Relaxed structures: amorphous SiO2/HfO2 with an oxide layer of 75% Al and 25% Ta

Each slab has the added oxide between SiO2 below and HfO2 above. Learned potentials melted, quenched and relaxed it. DFT then relaxed only its middle, for up to 12 steps.

A slab (Al6Hf24O110Si24Ta2), relaxed in r2SCAN:
166
Lattice="10.5 0 0 0 10.5 0 0 0 29" pbc="T T F"
O 9.89 1.242 5.349
O 2.17 0.05 5.39
O 4.675 0.869 5.415
O 7.197 1.579 5.592
O 4.207 8.718 5.751
O 5.341 3.475 5.87
Si 0.76 0.581 6.042
Si 3.661 10.243 6.019
Si 5.706 1.906 6.135
O 4.379 6.017 6.129
O 2.787 3.875 6.231
Si 8.631 1.666 6.342
Si 4.265 4.461 6.584
Si 4.683 7.5 6.742
O 0.191 9.733 6.749
O 8.65 3.185 6.931
O 0.354 4.46 6.9
O 1.183 1.843 6.967
O 6.298 7.531 7.003
Si 1.56 3.396 7.179
O 8.454 5.859 7.306
Si 9.352 4.511 7.535
O 8.646 0.603 7.585
O 3.704 10.429 7.645
O 5.608 1.663 7.752
Si 7.62 7.162 7.89
O 8.622 8.437 7.887
Si 9.533 9.768 7.891
O 3.813 7.754 8.097
O 4.452 4.374 8.208
Si 4.726 0.668 8.675
O 2.054 3.38 8.724
O 9.582 4.357 9.131
Si 3.189 4.399 9.302
O 10.245 10.087 9.254
O 7.12 6.871 9.369
O 2.606 5.906 9.454
Si 3.3 7.373 9.594
O 5.733 10.166 9.634
O 4.109 1.604 9.813
O 2.333 8.457 10.326
Si 9.758 3.539 10.547
O 4.663 7.208 10.455
Si 9.765 0.267 10.635
O 9.982 1.889 10.561
Si 6.213 6.932 10.678
O 8.135 0.017 10.842
O 3.648 3.911 10.761
Si 6.641 9.952 10.968
Si 4.5 2.577 11.071
O 6.039 3.062 11.244
O 0.552 4.272 11.185
O 0.47 7.005 11.267
O 8.46 3.834 11.442
O 6.487 5.64 11.513
O 6.752 8.322 11.473
Si 1.177 8.47 11.545
O 0.142 9.771 11.565
Si 6.994 4.17 12.021
Si 0.774 5.618 12.064
O 4.13 1.703 12.367
O 5.965 10.295 12.466
O 2.283 5.562 12.708
O 1.731 8.472 13.029
O 10.238 5.565 13.284
Si 5.189 1.052 13.416
Al 6.411 8.644 13.359
O 6.976 4.383 13.598
O 4.887 7.979 13.692
O 6.409 1.936 13.831
O 0.861 0.518 14.073
O 1.697 3.236 14.146
Ta 2.634 4.829 14.423
O 7.763 8.542 14.366
Al 1.323 9.415 14.448
O 4.23 3.916 14.516
O 4.453 0.491 14.687
Al 0.543 2.069 14.653
O 9.581 3.469 14.751
Si 10.014 5.077 14.8
Hf 6.084 3.503 15.134
Si 4.056 7.898 15.076
O 3.462 6.423 15.244
O 2.861 9.034 15.342
O 8.951 6.051 15.44
O 0.967 5.223 15.638
O 0.24 8.703 15.695
Hf 8.855 7.998 15.931
O 5.045 8.661 16.189
Al 4.088 10.269 16.211
O 0.01 1.821 16.318
Al 9.024 2.786 16.328
O 6.383 5.075 16.335
O 7.325 2.352 16.378
O 8.161 9.519 17.219
O 2.751 0.253 17.338
O 4.748 2.971 17.425
O 5.372 0.213 17.593
O 9.586 3.931 17.566
O 7.588 7.075 17.585
O 10.2 7.089 17.624
O 1.984 3.46 17.677
O 2.227 6.882 17.656
Hf 1.111 8.614 17.797
Hf 1.011 5.239 17.933
Hf 1.197 1.608 18.026
Al 6.236 1.993 18.022
O 5.154 6.99 18.033
Hf 6.34 8.771 17.972
O 0.144 10.379 17.956
Ta 6.431 5.465 18.135
O 6.884 3.611 18.556
O 7.857 1.473 18.863
Hf 3.7 3.424 19.083
Hf 9.006 10.377 19.118
Hf 3.892 0.097 19.21
Hf 3.571 6.948 19.237
O 2.656 8.849 19.168
Hf 8.736 3.49 19.318
Hf 8.991 7.108 19.264
O 2.548 5.183 19.381
O 2.613 1.691 19.512
O 7.836 5.472 19.542
O 10.317 1.895 19.564
O 5.042 5.138 19.593
O 10.362 5.285 19.634
O 10.446 8.617 19.646
O 7.783 8.778 19.57
O 5.162 8.951 19.65
O 5.187 1.764 19.654
O 3.982 0.023 21.315
O 9.233 0.02 21.308
O 3.992 3.516 21.314
O 9.243 3.509 21.31
O 3.984 7.025 21.318
O 9.236 7.019 21.311
O 1.261 0.02 21.509
O 6.51 0.018 21.51
O 1.27 3.517 21.502
O 6.519 3.517 21.502
O 1.263 7.019 21.509
O 6.511 7.02 21.512
Hf 0.148 1.769 21.794
Hf 5.398 1.769 21.797
Hf 0.154 5.265 21.793
Hf 5.402 5.266 21.798
Hf 0.148 8.77 21.795
Hf 5.396 8.771 21.803
Hf 2.731 0.02 22.899
Hf 7.983 0.018 22.895
Hf 2.735 3.517 22.896
Hf 7.987 3.514 22.893
Hf 2.733 7.019 22.9
Hf 7.986 7.017 22.895
O 1.584 1.772 23.324
O 4.026 1.77 23.271
O 6.836 1.77 23.323
O 9.276 1.764 23.268
O 1.59 5.266 23.322
O 4.03 5.268 23.267
O 6.842 5.265 23.323
O 9.281 5.263 23.261
O 1.584 8.77 23.322
O 4.025 8.774 23.275
O 6.837 8.768 23.325
O 9.277 8.769 23.265

A slab (Al6Hf24O110Si24Ta2), relaxed in r2SCAN:
166
Lattice="10.5 0 0 0 10.5 0 0 0 29" pbc="T T F"
O 2.688 8.373 5.304
O 5.634 8.903 5.344
O 8.114 7.74 5.401
O 8.917 5.226 5.636
O 0.233 7.231 5.626
O 9.83 2.774 5.849
O 2.514 5.866 5.974
Si 4.132 8.754 6.006
O 1.936 1.716 6.125
O 7.098 3.295 6.053
Si 9.237 6.753 6.064
Si 7.04 8.724 6.148
Si 1.753 7.309 6.152
O 4.581 2.198 6.314
Si 8.638 3.799 6.35
O 4.945 4.82 6.295
O 7.721 10.191 6.367
O 3.812 10.216 6.614
O 10.269 0.332 6.72
Si 0.407 1.832 6.676
Si 5.612 3.394 6.718
Si 3.354 1.25 6.825
Si 3.883 5.871 6.869
O 4.424 7.41 6.894
Si 8.854 0.055 7.48
O 9.16 6.843 7.687
O 6.888 8.104 7.67
O 1.863 7.658 7.771
O 8.757 3.938 7.976
O 0.353 2.418 8.214
O 8.46 1.379 8.33
O 5.71 3.415 8.322
O 3.043 1.366 8.394
O 3.432 5.638 8.424
Si 8.254 7.881 8.541
O 9.001 9.326 8.524
Si 9.342 2.672 8.808
Si 2.546 6.866 9.049
O 7.957 7.16 9.896
Si 3.108 1.706 10.041
Si 5.68 3.379 9.953
O 4.185 2.901 10.272
O 6.851 2.349 10.383
O 9.358 2.829 10.439
O 2.071 7.026 10.475
O 1.687 2.205 10.553
O 5.978 4.764 10.77
O 3.619 0.448 10.927
Al 0.559 3.154 11.402
O 10.13 7.066 11.385
Si 8.548 7.355 11.396
O 1.005 4.834 11.465
Si 8.005 2.377 11.556
Si 1.045 6.402 11.736
O 8.325 8.908 11.676
O 5.798 9.826 11.712
O 7.973 0.904 12.176
Si 6.716 5.009 12.239
O 7.742 6.26 12.221
Si 4.413 0 12.308
Si 7.278 9.92 12.407
O 7.623 3.656 12.465
O 10.157 2.518 12.722
O 1.788 7.106 12.937
O 4.976 1.261 13.194
O 3.44 9.513 13.162
O 5.67 5.379 13.397
O 7.121 9.384 13.884
O 0.82 9.719 13.947
Si 10.484 3.034 14.232
Ta 2.157 8.466 14.3
O 1.589 2.925 14.422
O 10.018 4.551 14.384
Si 5.366 1.523 14.791
O 8.743 7.008 15.009
O 6.835 2.117 15.078
Hf 5.314 6.081 15.213
O 3.942 7.843 15.162
Al 7.902 8.506 15.165
O 9.672 2.033 15.296
O 4.231 2.579 15.306
O 1.348 6.786 15.36
O 5.107 0.15 15.556
Hf 0.177 0.008 15.735
O 3.562 5.177 15.693
O 8.989 9.664 15.8
Hf 9.832 5.758 15.968
O 6.387 7.91 16.021
Al 4.948 9.036 16.012
Al 8.151 2.709 16.066
Ta 2.613 3.051 16.111
O 1.716 9.101 16.147
O 6.178 4.727 16.195
Si 2.277 5.924 16.366
O 1.582 1.472 16.498
O 1.373 4.591 16.589
O 8.624 4.322 16.698
O 2.714 6.749 17.711
O 4.834 9.067 17.743
O 7.784 2.319 17.816
O 0.02 6.699 17.791
O 0.053 10.206 17.849
O 3.102 2.837 17.97
O 7.916 6.577 18.033
Hf 6.83 4.721 18.059
Hf 1.419 8.402 18.191
O 7.55 9.934 18.245
O 5.44 6.266 18.256
Hf 6.544 8.089 18.432
O 2.488 10.103 18.437
O 0.301 3.117 18.52
Al 6.87 1.027 18.633
Hf 1.477 1.428 18.595
O 5.249 1.016 19.143
O 5.57 3.724 19.168
Hf 9.334 6.627 19.436
Hf 9.247 2.788 19.525
Hf 3.915 6.46 19.526
Hf 4.134 9.931 19.517
Hf 9.297 9.961 19.502
Al 3.997 3.019 19.638
O 0.034 8.341 19.695
O 8.393 4.686 19.797
O 2.694 8.067 19.914
O 10.464 1.091 19.953
O 7.957 1.167 20.043
O 3.1 4.677 20.004
O 5.298 8.199 19.992
O 8.053 8.159 19.997
O 2.905 1.456 20.072
O 9.262 2.945 21.654
O 4.011 2.953 21.651
O 4.017 6.445 21.651
O 9.266 6.448 21.651
O 4.016 9.943 21.654
O 9.265 9.945 21.653
O 1.486 2.946 21.849
O 6.736 2.947 21.848
O 1.492 6.448 21.843
O 1.489 9.947 21.849
O 6.739 9.946 21.845
O 6.741 6.448 21.85
Hf 2.602 1.197 22.138
Hf 7.853 1.197 22.137
Hf 2.605 4.698 22.135
Hf 7.853 4.697 22.137
Hf 2.608 8.198 22.137
Hf 7.857 8.197 22.138
Hf 0.016 2.945 23.237
Hf 5.265 2.947 23.235
Hf 0.023 6.447 23.233
Hf 5.27 6.446 23.237
Hf 0.02 9.944 23.237
Hf 5.273 9.945 23.235
O 3.976 1.202 23.606
O 9.225 1.197 23.61
O 3.973 4.7 23.612
O 9.226 4.7 23.608
O 3.981 8.196 23.611
O 9.232 8.198 23.611
O 1.166 1.196 23.664
O 6.416 1.195 23.66
O 1.166 4.697 23.658
O 6.415 4.696 23.661
O 1.172 8.195 23.66
O 6.422 8.198 23.663

A slab (Al6Hf24O110Si24Ta2), relaxed in r2SCAN:
166
Lattice="10.5 0 0 0 10.5 0 0 0 29" pbc="T T F"
O 8.064 9.692 5.306
O 6.904 7.275 5.547
O 8.141 2.042 5.747
O 1.685 6.778 5.817
O 9.667 7.594 5.822
O 1.143 9.414 5.811
O 4.306 6.373 5.943
Si 8.178 8.204 6.011
O 1.596 1.596 6.125
O 2.412 4.269 6.185
Si 8.206 0.493 6.301
Si 0.683 7.931 6.345
O 10.346 3.455 6.5
Si 2.838 5.842 6.471
Si 5.647 7.048 6.599
Si 0.858 0.258 6.693
O 9.749 0.4 6.815
Si 1.409 3.101 6.758
Si 8.802 3.103 6.824
O 8.108 4.556 6.999
O 5.395 8.51 7.329
O 6.993 0.261 7.396
O 7.948 8.412 7.632
O 6.148 6.028 7.748
O 0.767 7.976 7.975
O 2.857 6.079 8.065
Si 6.639 9.309 8.064
O 8.52 2.298 8.22
O 1.36 10.481 8.216
O 1.627 2.932 8.345
Si 7.375 5.182 8.316
O 4.193 3.891 8.451
Si 2.647 4.307 8.719
Si 0.899 9.18 9.066
O 6.852 3.969 9.25
O 8.437 5.98 9.305
O 5.192 1.923 9.65
Si 5.313 3.536 9.566
O 6.206 9.793 9.562
O 10.052 9.435 9.882
O 2.142 8.687 10.098
O 2.274 4.31 10.292
Si 5.752 0.614 10.383
O 4.785 7.683 10.716
O 4.756 4.363 10.93
Si 8.685 6.081 10.892
Si 3.162 7.89 11.064
O 6.953 1.196 11.316
O 9.718 7.279 11.343
Si 9.581 8.928 11.325
O 4.551 0.117 11.383
Si 3.268 4.857 11.438
O 9.286 4.691 11.532
O 2.726 6.4 11.471
O 7.191 6.426 11.52
O 8.053 9.172 11.675
Si 5.799 7.125 11.862
O 2.134 0.75 12.331
O 10.407 2.242 12.388
O 10.404 9.89 12.386
O 3.181 8.732 12.511
Si 3.481 10.36 12.546
Si 9.423 3.527 12.641
Si 0.591 0.803 12.839
Si 6.857 1.821 12.786
O 2.879 4.214 12.911
O 4.891 6.226 12.89
O 7.969 2.96 13.026
O 5.996 8.291 13.073
Al 7.428 9.346 13.23
O 5.45 2.368 13.266
O 7.225 0.524 13.746
O 4.074 0.167 14.021
O 9.858 4.329 14.048
O 0.566 0.766 14.461
Si 3.036 4.456 14.482
Ta 4.667 7.346 14.474
Al 4.618 1.785 14.677
O 0.746 6.837 14.789
O 8.117 9.064 14.822
O 3.372 5.955 14.956
O 4.307 3.599 15.142
O 1.752 3.899 15.349
O 6.085 6.25 15.335
O 3.16 8.482 15.384
Ta 10.368 5.337 15.528
Al 7.29 0.146 15.584
O 5.561 8.674 15.643
O 5.725 0.979 15.847
Al 10.219 0.479 15.905
O 3.203 1.446 15.949
O 8.642 1.325 15.969
O 8.878 6.299 15.973
Hf 1.428 8.013 16.192
Hf 7.358 7.71 16.279
Hf 4.117 10.125 16.312
Al 1.901 2.453 16.46
Hf 5.464 4.598 16.481
O 0.053 9.417 16.7
Al 8.701 2.85 16.847
O 10.109 3.937 16.939
O 7.221 3.75 17.022
O 0.521 1.496 17.131
O 7.441 9.654 17.113
O 1.235 6.468 17.375
O 4.504 5.861 17.502
O 2.494 9.733 17.812
O 6.844 7.04 18.032
O 2.142 3.194 18.069
O 5.077 10.108 18.082
O 5.049 3.2 18.167
O 8.776 2.579 18.634
Hf 0.422 10.023 18.77
Hf 0.238 3.058 18.894
Hf 6.873 3.111 19.135
Hf 7.076 9.939 19.071
O 9.047 9.953 19.079
Hf 5.257 6.567 19.198
Hf 1.957 6.444 19.311
O 3.518 7.719 19.271
Hf 3.542 3.136 19.493
Hf 3.778 9.785 19.505
O 6.438 1.268 19.74
O 3.481 5.144 19.745
O 0.897 8.296 19.717
O 0.669 1.307 19.775
O 0.672 4.798 19.779
O 6.21 4.841 19.848
O 3.576 1.212 19.856
O 5.831 8.527 19.886
O 2.154 3.066 21.436
O 7.409 3.063 21.445
O 2.158 6.562 21.436
O 7.409 6.556 21.441
O 2.154 10.059 21.436
O 7.403 10.066 21.443
O 4.879 3.062 21.63
O 10.13 3.066 21.641
O 4.882 6.562 21.638
O 10.13 6.566 21.633
O 4.878 10.065 21.638
O 10.123 10.062 21.628
Hf 0.739 1.312 21.916
Hf 5.994 1.314 21.928
Hf 0.744 4.816 21.922
Hf 5.996 4.811 21.924
Hf 0.743 8.316 21.918
Hf 5.992 8.313 21.924
Hf 3.406 3.062 23.02
Hf 8.657 3.063 23.031
Hf 3.406 6.561 23.024
Hf 8.659 6.562 23.026
Hf 3.403 10.062 23.023
Hf 8.657 10.062 23.025
O 2.107 1.312 23.389
O 4.548 1.317 23.449
O 7.36 1.317 23.404
O 9.802 1.308 23.444
O 2.108 4.817 23.399
O 4.55 4.808 23.444
O 7.36 4.812 23.402
O 9.804 4.817 23.449
O 2.11 8.314 23.393
O 4.551 8.312 23.449
O 7.363 8.312 23.395
O 9.805 8.315 23.446

A slab (Al6Hf24O110Si24Ta2), relaxed in r2SCAN:
166
Lattice="10.5 0 0 0 10.5 0 0 0 29" pbc="T T F"
O 3.106 8.949 5.24
O 0.48 10.253 5.269
O 5.95 8.423 5.392
O 4.925 0.256 5.721
O 8.492 9.428 5.828
Si 4.584 9.181 5.918
O 8.967 1.576 5.97
Si 1.683 9.349 5.963
Si 9.61 0.079 6.148
O 7.892 6.78 6.066
Si 7.364 8.308 6.236
O 0.907 7.991 6.357
O 6.48 2.259 6.484
O 8.209 4.13 6.66
O 10.202 5.732 6.779
Si 5.309 1.259 6.925
Si 8.014 2.541 6.892
Si 8.597 5.654 7.01
O 3.987 2.076 7.293
O 2.145 10.183 7.275
Si 0.682 6.831 7.435
O 4.511 8.769 7.512
O 10.131 0.107 7.705
O 2.105 6.207 7.807
O 7.072 8.589 7.819
O 5.833 0.377 8.188
Si 1.116 0.447 8.268
O 1.533 2.036 8.254
O 8.243 2.182 8.464
Si 3.064 2.583 8.492
Si 5.747 9.278 8.458
O 3.358 4.165 8.559
O 8.265 6.064 8.56
O 0.012 7.313 8.84
Si 2.675 5.5 9.127
O 1.225 9.93 9.552
O 3.465 1.907 9.895
Si 0.334 8.598 9.918
Si 8.041 2.328 10.034
Si 8.651 5.431 9.964
O 5.718 9.036 10.028
O 1.291 5.318 10.071
O 3.762 5.989 10.248
O 8.427 3.931 10.301
O 6.466 2.244 10.378
O 9.43 9.212 10.378
O 9.049 1.355 10.8
O 9.465 6.243 10.993
O 1.093 7.756 11.079
Si 0.634 6.201 11.301
Si 2.964 2.262 11.402
Si 9.124 10.36 11.514
O 2.882 3.849 11.572
O 5.357 4.26 11.62
Si 6.318 9.018 11.558
Si 3.935 5.105 11.666
Si 5.83 2.73 11.796
O 7.575 10.019 11.839
O 1.67 1.527 11.859
O 6.763 7.514 11.867
O 4.434 1.795 12.202
O 5.162 9.681 12.485
O 10.22 10.305 12.692
O 6.932 2.293 12.841
O 0.666 5.701 12.786
O 3.626 5.972 12.945
Al 1.263 0.563 13.281
Si 4.478 0.344 13.353
Al 7.286 6.875 13.409
O 7.219 5.147 13.532
O 2.957 0.042 13.59
O 8.963 7.488 13.899
Al 10.313 6.248 14.261
Si 6.989 1.658 14.372
O 8.033 0.479 14.531
O 5.438 1.023 14.471
Al 2.863 5.761 14.537
O 6.18 7.501 14.601
O 0.99 1.459 14.729
O 2.626 4.029 14.772
Si 7.795 4.567 14.934
O 9.344 4.985 14.938
O 1.391 6.708 15.059
Hf 8.882 9.232 15.08
O 7.388 2.991 15.199
O 0.206 9.107 15.616
O 4.077 6.154 15.744
Ta 1.724 2.784 15.811
O 6.991 5.299 16.192
Al 1.56 8.153 16.215
Ta 5.706 6.803 16.263
O 3.141 8.876 16.322
O 7.684 8.593 16.416
O 0.325 3.675 16.454
O 2.659 2.438 17.418
O 5.465 8.067 17.695
O 8.458 0.567 17.867
O 1.228 7.769 17.91
O 5.41 0.115 18.066
O 5.441 3.018 18.089
O 8.766 3.171 18.116
O 5.336 5.563 18.056
Hf 3.726 9.443 18.117
O 1.937 5.089 18.182
O 8.864 5.705 18.218
Hf 10.415 4.338 18.331
Hf 7.303 9.491 18.255
O 1.796 10.285 18.32
Hf 3.719 4.081 18.48
Hf 7.106 4.212 18.478
O 9.215 8.722 18.565
Al 0.389 9.22 18.913
O 0.349 2.657 19.403
Hf 8.859 1.576 19.489
O 3.594 7.916 19.462
Hf 1.916 1.369 19.609
Hf 5.434 1.511 19.592
Hf 1.88 6.676 19.583
Hf 5.396 6.85 19.65
Hf 9.016 7.054 19.704
O 7.102 7.947 19.687
O 3.563 2.69 19.855
O 7.128 2.71 19.895
O 0.074 0.184 20.044
O 3.698 0.174 20.018
O 7.146 0.181 20.065
O 0.145 5.449 20.072
O 3.702 5.421 20.076
O 7.002 5.415 20.089
O 0.378 7.959 20.198
O 1.894 1.321 21.724
O 5.395 1.321 21.728
O 8.895 1.322 21.728
O 1.896 6.573 21.733
O 5.395 6.569 21.731
O 8.899 6.573 21.73
O 1.899 4.045 21.923
O 5.397 4.042 21.924
O 8.898 4.046 21.928
O 1.898 9.294 21.926
O 5.398 9.292 21.922
O 8.897 9.294 21.924
Hf 0.148 5.16 22.215
Hf 3.648 5.159 22.213
Hf 7.148 5.157 22.212
Hf 0.146 10.409 22.209
Hf 3.649 10.406 22.208
Hf 7.149 10.408 22.211
Hf 1.897 2.57 23.31
Hf 5.397 2.57 23.314
Hf 8.897 2.57 23.314
Hf 1.896 7.823 23.318
Hf 5.397 7.821 23.314
Hf 8.897 7.822 23.315
O 0.147 1.275 23.681
O 3.647 1.275 23.679
O 7.148 1.274 23.685
O 0.15 3.716 23.738
O 3.647 3.716 23.738
O 7.146 3.716 23.74
O 0.146 6.527 23.689
O 3.649 6.525 23.686
O 7.148 6.526 23.684
O 0.146 8.969 23.738
O 3.648 8.967 23.738
O 7.146 8.967 23.739

A slab (Al6Hf24O110Si24Ta2), relaxed in r2SCAN:
166
Lattice="10.5 0 0 0 10.5 0 0 0 29" pbc="T T F"
O 5.563 3.87 5.46
O 8.309 4.967 5.474
O 2.836 3.386 5.695
O 0.028 6.51 5.734
O 0.514 9.245 5.85
O 0.252 3.848 5.958
O 1.137 1.319 6.152
Si 7.028 4.199 6.162
Si 9.777 5.136 6.196
Si 4.324 3.213 6.337
O 6.629 0.207 6.355
O 9.182 0.542 6.374
O 7.637 2.713 6.37
Si 1.472 2.885 6.431
O 4.456 1.588 6.465
O 4.326 9.26 6.514
Si 0.607 7.782 6.564
Si 0.201 0.11 6.685
Si 5.103 0.162 6.907
Si 7.81 1.194 6.87
O 2.194 7.564 6.882
O 6.644 5.121 7.457
Si 3.623 8.075 7.453
O 4.559 6.758 7.666
O 4.365 4.037 7.759
O 9.522 5.233 7.784
O 10.154 7.907 7.887
O 1.792 2.909 8.023
Si 5.218 5.362 8.225
O 0.399 10.289 8.306
O 5.194 0.178 8.514
O 7.838 1.337 8.472
O 3.38 8.829 8.878
Si 10.381 8.952 9.12
Si 9.485 4.915 9.353
O 2.958 1.03 9.454
Si 2.101 2.39 9.521
O 8.98 3.409 9.475
Si 3.951 10.25 9.466
Si 8.032 2.172 9.822
O 5.634 5.546 9.761
O 8.984 9.206 9.878
O 8.39 5.888 10.007
O 0.404 5.036 10.142
O 2.743 3.712 10.231
O 0.948 8.357 10.16
O 6.781 7.845 10.357
O 0.84 2.059 10.483
O 6.658 2.721 10.502
Si 6.897 6.242 10.519
O 8.886 1.272 10.851
Si 1.817 4.836 10.946
O 2.521 6.316 10.885
Si 7.828 8.922 10.975
O 4.4 9.974 10.966
Si 1.752 7.652 11.369
O 6.923 10.216 11.351
Si 10.3 1.513 11.568
Si 6.03 2.875 12.012
Si 5.481 10.47 12.028
O 6.812 5.799 12.052
O 0.281 0.123 12.246
O 2.55 8.742 12.238
O 5.261 1.519 12.347
O 5.04 4.066 12.35
O 8.443 8.415 12.377
O 1.647 4.452 12.505
O 0.666 7.269 12.579
O 9.982 2.501 12.82
O 7.365 3.059 13.024
O 9.279 5.169 13.062
Al 7.595 4.808 13.228
O 4.965 7.264 13.278
Al 5.008 5.519 13.352
Hf 1.158 9.424 13.464
O 5.344 9.828 13.502
Si 2.208 4.444 14.049
Al 8.418 9.055 13.972
Ta 10.201 6.39 14.061
O 8.214 0.275 14.206
Ta 8.9 1.985 14.314
O 3.554 5.237 14.258
Si 5.351 8.425 14.258
O 6.47 5.347 14.521
O 10.055 8.504 14.507
O 2.218 2.981 14.672
O 6.99 8.234 14.79
O 2.061 10.481 14.778
O 1.033 5.363 14.861
O 10.403 1.636 15.299
Al 1.675 1.537 15.422
O 8.852 6.362 15.361
Al 7.157 6.578 15.539
O 8.066 3.075 15.651
O 4.56 8.416 15.67
O 2.026 1.81 17.173
O 6.801 6.892 17.233
O 2.478 7.316 17.5
Hf 8.076 3.46 17.594
O 9.775 4.684 17.606
Hf 4.199 8.607 17.571
O 2.573 9.806 17.592
O 9.716 2.231 17.749
O 6.041 4.231 17.698
O 9.689 7.432 17.658
O 6.152 9.611 17.702
O 9.605 9.883 17.654
O 2.834 4.347 17.804
Hf 0.908 3.36 17.992
Hf 0.869 8.563 18.004
Hf 7.975 8.561 18.016
Al 4.438 3.627 18.202
O 7.521 1.85 18.718
O 4.455 1.914 18.655
O 4.565 7.106 18.922
Hf 2.606 0.791 18.957
Hf 6.254 5.896 19.034
Hf 6.053 0.564 19.109
Hf 9.623 0.781 19.076
Hf 2.699 6.011 19.061
Hf 9.688 6.031 19.128
O 0.999 2.001 19.481
O 7.969 4.665 19.486
O 0.948 7.21 19.471
O 7.877 7.227 19.486
O 0.879 9.963 19.524
O 4.293 9.955 19.521
O 0.939 4.721 19.564
O 4.473 4.693 19.638
O 7.906 9.958 19.59
O 2.656 0.602 21.214
O 6.161 0.6 21.213
O 9.659 0.604 21.214
O 2.665 5.852 21.227
O 6.164 5.851 21.227
O 9.666 5.857 21.233
O 2.66 3.325 21.418
O 6.163 3.325 21.415
O 9.662 3.329 21.422
O 2.664 8.572 21.41
O 6.162 8.57 21.411
O 9.663 8.575 21.419
Hf 0.913 4.443 21.715
Hf 4.412 4.44 21.707
Hf 7.912 4.443 21.712
Hf 0.914 9.691 21.695
Hf 4.413 9.689 21.693
Hf 7.912 9.688 21.697
Hf 2.659 1.85 22.802
Hf 6.16 1.85 22.8
Hf 9.659 1.85 22.803
Hf 2.666 7.106 22.809
Hf 6.163 7.104 22.81
Hf 9.665 7.107 22.815
O 0.908 0.556 23.17
O 4.411 0.557 23.165
O 7.909 0.556 23.17
O 0.91 2.997 23.236
O 4.41 2.998 23.231
O 7.909 2.998 23.234
O 0.92 5.81 23.19
O 4.416 5.809 23.182
O 7.913 5.809 23.187
O 0.917 8.253 23.229
O 4.414 8.254 23.23
O 7.911 8.252 23.231
